Relaxed point defects in SnS4K4 (P-421c)

Each is one defect in a periodic cell, named by the atoms that it adds and removes. Nearby atoms may have rearranged, and its site needn't be the most stable one. Unless it was free, the lattice is the bulk crystal's, which may come from another functional.

K in place of one S atom (K25S23Sn6, charge +3), relaxed in r2SCAN+rVV10:
54
Lattice="0 8.4474 -7.6397 8.4474 0 -7.6397 -8.4474 -8.4474 -7.6397" pbc="T T T"
K -2.644 -0.71 -19.382
K 0.642 -2.351 -18.854
S 2.349 3.383 -17.92
S 1.892 -0.596 -16.615
S -1.808 0.53 -16.583
S -6.55 -0.543 -16.48
K 2.012 -3.295 -15.456
K -3.572 -1.732 -15.516
K 3.353 1.807 -15.324
K -1.933 -4.79 -15.157
Sn 0.019 -0.151 -15.203
K 1.607 4.906 -15.054
K -1.559 3.642 -14.842
S -0.575 -2.222 -14.088
S 7.562 6.431 -14.027
S 0.609 1.693 -13.797
K 1.772 -5.931 -13.273
S -3.641 2.476 -13.002
S 3.352 -2.337 -12.795
S 3.421 6.054 -12.836
S -3.396 -6.089 -12.73
S -4.92 -2.274 -12.735
S 4.922 2.327 -12.742
K -2.167 -1.026 -11.804
K 5.834 -0.613 -11.773
K 2.526 0.724 -11.597
Sn -4.342 -4.234 -11.481
Sn 4.2 4.231 -11.462
K 0.728 5.892 -11.251
K 0.716 -2.528 -11.172
K -0.671 2.571 -11.127
K -4.71 0.52 -10.922
K -0.796 -5.848 -10.81
S -6.329 -5.04 -10.372
S -2.354 5.045 -10.175
S 6.094 5.028 -10.219
S 2.369 3.544 -10.056
S -2.663 -3.606 -9.87
S -1.958 0.691 -9.087
S 1.817 -0.772 -8.956
S 6.538 0.823 -8.946
K -4.358 -6.45 -8.515
K 4.673 -1.727 -7.955
Sn -0.271 7.912 -8.048
K 3.459 1.653 -7.856
K -3.515 -1.548 -7.725
Sn -0.077 0.014 -7.697
K -1.835 3.447 -7.462
K 1.734 4.795 -7.255
S 0.655 1.914 -6.434
S -0.752 -1.811 -6.283
K 2.432 0.624 -4.282
Sn -4.2 -4.134 -3.869
K -0.75 2.604 -3.716

K in place of one Sn atom (K25S24Sn5, charge -3), relaxed in r2SCAN+rVV10:
54
Lattice="0 8.4474 -7.6397 8.4474 0 -7.6397 -8.4474 -8.4474 -7.6397" pbc="T T T"
K -2.658 -0.797 -19.311
K 0.618 -2.523 -18.799
S 2.614 3.484 -17.659
S 1.905 -0.65 -16.645
S -1.798 0.786 -16.595
K 3.616 1.65 -15.479
K -3.467 -1.613 -15.441
K -0.058 -8.341 -15.262
Sn 0.067 0.089 -15.27
K -1.713 -5.075 -15.127
K 1.685 -3.401 -15.087
K 1.704 4.869 -15.054
K -1.662 3.496 -15.025
S -0.68 -1.75 -13.939
S 0.864 1.905 -13.912
S 0.898 -5.868 -13.684
S 7.556 6.109 -13.702
S 4.906 2.49 -12.875
S 3.383 6.098 -12.854
S -3.566 -6.021 -12.833
S 3.61 -2.402 -12.806
S -4.951 -2.246 -12.686
S -3.329 2.27 -12.749
K -5.957 0.82 -11.793
K -2.455 -0.693 -11.656
Sn -4.235 -4.175 -11.456
K 0.793 -2.956 -11.505
K 2.813 0.656 -11.545
Sn -4.062 4.185 -11.476
Sn 4.151 4.285 -11.455
K -0.798 -5.968 -11.271
K 7.565 2.637 -11.23
K -0.561 2.435 -11.145
K 0.755 6.052 -11.137
S 2.254 3.474 -10.183
S -2.17 4.957 -10.22
S -6.084 -4.907 -10.115
S -2.319 -3.497 -10.143
S 5.955 5.002 -10.039
S 5.923 0.888 -9.245
S 1.618 -0.882 -9.136
S 2.409 7.616 -9.104
S -1.998 0.709 -8.913
K -3.623 -1.764 -7.966
K 5.08 -1.727 -7.886
K 3.331 1.617 -7.907
K -5.064 -6.726 -7.793
Sn -0.129 -0.174 -7.67
K -1.603 3.523 -7.394
K 1.705 5.142 -7.411
S -0.844 -2.078 -6.393
S 0.611 1.582 -6.225
K -2.429 -0.647 -4.154
K 2.575 0.717 -3.993

Sn in place of one S atom (K24S23Sn7, charge -2), relaxed in r2SCAN+rVV10:
54
Lattice="0 8.4474 -7.6397 8.4474 0 -7.6397 -8.4474 -8.4474 -7.6397" pbc="T T T"
K -2.349 -0.527 -19.628
K 0.657 -2.271 -19.033
S 2.695 3.605 -17.562
S 1.839 -0.7 -16.512
S -2.004 0.722 -16.48
K -3.672 -1.712 -15.621
K 3.53 1.661 -15.375
Sn -0.084 -8.41 -15.181
Sn -0.069 0.017 -15.22
K -1.798 -4.942 -15.085
K 1.685 -3.481 -15.089
K 1.645 4.94 -15.006
S 7.56 6.314 -14.195
S -0.775 -1.903 -13.965
S 0.734 1.92 -13.923
Sn 0.839 -6.471 -13.525
S -3.553 -6.03 -12.784
S 3.572 -2.355 -12.751
S -4.97 -2.229 -12.819
S -3.288 2.346 -12.757
S 5.044 2.364 -12.767
S 3.517 6.106 -12.843
K -2.453 -0.701 -11.741
K 2.627 0.653 -11.728
Sn -4.309 -4.141 -11.502
Sn -4.018 4.228 -11.468
Sn 4.312 4.272 -11.487
K 0.755 -2.868 -11.406
K -5.52 0.722 -11.359
K 0.751 5.835 -11.304
K -0.547 2.444 -11.107
K 7.802 2.518 -11.05
K -0.872 -5.854 -10.868
S -6.201 -4.869 -10.203
S -2.104 4.995 -10.246
S 6.167 5.088 -10.21
S -2.477 -3.391 -10.088
S 2.474 3.462 -10.139
S 1.657 -0.798 -9.136
S 1.733 7.644 -9.096
S 6.349 0.666 -8.981
S -2.016 0.747 -8.949
K 4.848 -1.86 -8.077
K -4.973 -6.827 -7.968
K -3.648 -1.674 -7.877
K 3.492 1.536 -7.884
Sn -0.113 -0.048 -7.691
K -1.73 -4.862 -7.373
K -1.693 3.5 -7.435
K 1.685 4.946 -7.43
S -0.82 -1.931 -6.381
S 0.695 1.753 -6.321
K -2.416 -0.633 -4.093
K 2.559 0.689 -4.03

Sn in place of one S atom (K24S23Sn7, charge -1, atomic moments summing to 0.5 μB), relaxed in r2SCAN+rVV10:
54
Lattice="0 8.4474 -7.6397 8.4474 0 -7.6397 -8.4474 -8.4474 -7.6397" pbc="T T T"
K -2.368 -0.581 -19.572
K 0.673 -2.33 -19.027
S 2.617 3.576 -17.59
S 1.805 -0.705 -16.524
S -1.992 0.725 -16.49
K -3.654 -1.721 -15.618
K 3.521 1.661 -15.376
Sn -0.082 0.003 -15.219
K -1.811 -4.892 -15.14
K 1.691 -3.454 -15.102
K 1.648 4.939 -14.995
S 7.556 6.329 -14.196
S -0.797 -1.905 -13.967
S 0.712 1.885 -13.921
Sn 0.781 -6.506 -13.559
S -3.452 -6.049 -12.763
S -4.941 -2.297 -12.816
S 3.532 -2.348 -12.758
S -3.401 2.346 -12.797
S 5.037 2.372 -12.769
S 3.512 6.12 -12.833
K -2.46 -0.688 -11.741
K 2.62 0.678 -11.706
Sn -4.242 -4.173 -11.486
Sn -4.082 4.231 -11.472
Sn 4.302 4.275 -11.49
K 0.737 -2.771 -11.357
K -5.543 0.688 -11.337
K 0.736 5.865 -11.274
K -0.587 2.454 -11.128
K -0.75 -5.846 -10.796
S -2.153 4.985 -10.265
S -6.14 -4.898 -10.205
S 6.174 5.089 -10.224
S -2.429 -3.399 -10.086
S 2.468 3.483 -10.13
S 1.691 -0.781 -9.1
S 1.797 7.665 -9.055
S -2.005 0.745 -8.95
S 6.386 0.679 -8.988
K 4.823 -1.846 -8.084
K -4.936 -6.777 -7.979
K -3.63 -1.674 -7.874
K 3.5 1.552 -7.872
Sn -0.1 -0.033 -7.683
Sn 8.355 -0.034 -7.626
K -1.706 3.5 -7.449
K 1.679 4.913 -7.42
K -1.721 -4.85 -7.336
S -0.81 -1.913 -6.367
S 0.703 1.783 -6.324
K -2.448 -0.634 -4.106
K 2.577 0.681 -4.065
K -0.642 2.532 -3.464

Sn in place of one K atom (K23S24Sn7, charge +1), loosely relaxed in r2SCAN+rVV10:
54
Lattice="0 8.4474 -7.6397 8.4474 0 -7.6397 -8.4474 -8.4474 -7.6397" pbc="T T T"
K -2.538 -0.669 -19.428
K 0.645 -2.525 -18.864
S 2.284 3.344 -17.822
S -1.764 0.687 -16.627
S 1.945 -0.985 -16.364
K -3.568 -1.67 -15.566
K 3.631 1.659 -15.543
Sn 0.02 0.038 -15.216
K -1.61 -4.98 -15.084
K 1.713 4.896 -15.023
Sn 1.587 -3.208 -14.947
S 7.681 6.488 -14.006
S 0.701 -6.711 -13.882
S -0.603 -1.928 -13.927
S 0.8 1.878 -13.942
S 3.317 -2.526 -13.015
S -3.49 -6.059 -12.796
S -4.914 -2.296 -12.777
S -3.449 2.229 -12.803
S 4.954 2.385 -12.793
S 3.446 6.133 -12.779
K -2.447 -0.668 -11.711
K -5.909 0.547 -11.719
K 2.541 0.732 -11.649
Sn -4.166 -4.17 -11.468
Sn -4.323 4.062 -11.541
Sn 4.204 4.263 -11.467
K -0.705 -5.918 -11.262
K -0.678 2.631 -11.186
K 7.753 2.57 -11.218
K 0.659 5.986 -11.19
K 0.675 -2.578 -11.098
S -2.551 5.015 -10.258
S -2.249 -3.461 -10.19
S 2.328 3.51 -10.147
S 6.086 4.998 -10.147
S -6.009 -4.775 -10.035
S 6.611 0.687 -9.028
S -1.84 0.766 -8.977
S 1.896 -0.755 -8.95
S 1.919 7.698 -8.941
K -3.427 -1.735 -7.97
K 4.883 -1.665 -7.894
K 3.561 1.709 -7.912
K -5.03 -6.669 -7.838
Sn -0.001 8.375 -7.654
Sn 0.02 0.005 -7.632
K -1.689 -4.923 -7.42
K -1.683 3.573 -7.421
K 1.735 4.888 -7.356
S -0.747 -1.882 -6.333
S 0.754 1.876 -6.314
K -2.62 -0.657 -4.173
K 2.538 0.764 -4.015

Sn in place of one K atom (K23S24Sn7, charge +2, atomic moments summing to 0.7 μB), relaxed in r2SCAN+rVV10:
54
Lattice="0 8.4474 -7.6397 8.4474 0 -7.6397 -8.4474 -8.4474 -7.6397" pbc="T T T"
S -0.473 -1.161 -21.291
K -2.723 -0.644 -19.241
K 0.602 -2.557 -18.769
S 2.238 3.196 -17.857
S -1.702 0.626 -16.571
S 1.993 -1.086 -16.413
K 3.569 1.54 -15.552
K -3.581 -1.711 -15.544
Sn 0.091 -0.119 -15.221
K -1.918 -4.908 -15.059
Sn 1.632 -3.45 -15.092
K 1.764 4.859 -15.054
K -1.569 3.476 -14.965
S 0.916 -6.01 -14.196
S -0.519 -2.199 -14.055
S 0.805 1.681 -13.861
S 3.303 -2.839 -13.186
S -4.925 -2.405 -12.751
S -3.398 2.063 -12.756
S 4.872 2.401 -12.792
S 3.421 6.14 -12.806
S -3.598 -6.146 -12.665
K -6.094 0.47 -11.998
K 5.749 -0.687 -11.837
K -2.387 -0.79 -11.743
K 2.534 0.814 -11.505
Sn -4.341 3.879 -11.538
Sn 4.16 4.291 -11.461
K -0.693 -6.06 -11.371
Sn -4.158 -4.202 -11.375
K 7.673 2.618 -11.311
K -0.675 2.636 -11.16
K 0.747 -2.635 -11.124
K 0.655 6.047 -11.15
S -2.651 5.007 -10.256
S 6.063 5.009 -10.172
S -2.198 -3.582 -10.148
S 2.31 3.619 -10.063
S -6.033 -4.769 -9.864
S 6.657 0.809 -9.072
S -1.841 0.705 -9.018
S 1.934 -0.771 -8.9
S 1.983 7.867 -8.929
K -3.384 -1.79 -7.98
K -4.643 -6.676 -7.949
K 5.069 -1.55 -7.768
K 3.462 1.768 -7.846
Sn -8.304 -8.074 -7.738
Sn 0.016 0.002 -7.648
K -1.829 3.472 -7.493
K 1.526 5.091 -7.322
S 0.67 1.962 -6.388
S -0.711 -1.86 -6.293
K 2.362 0.714 -4.122
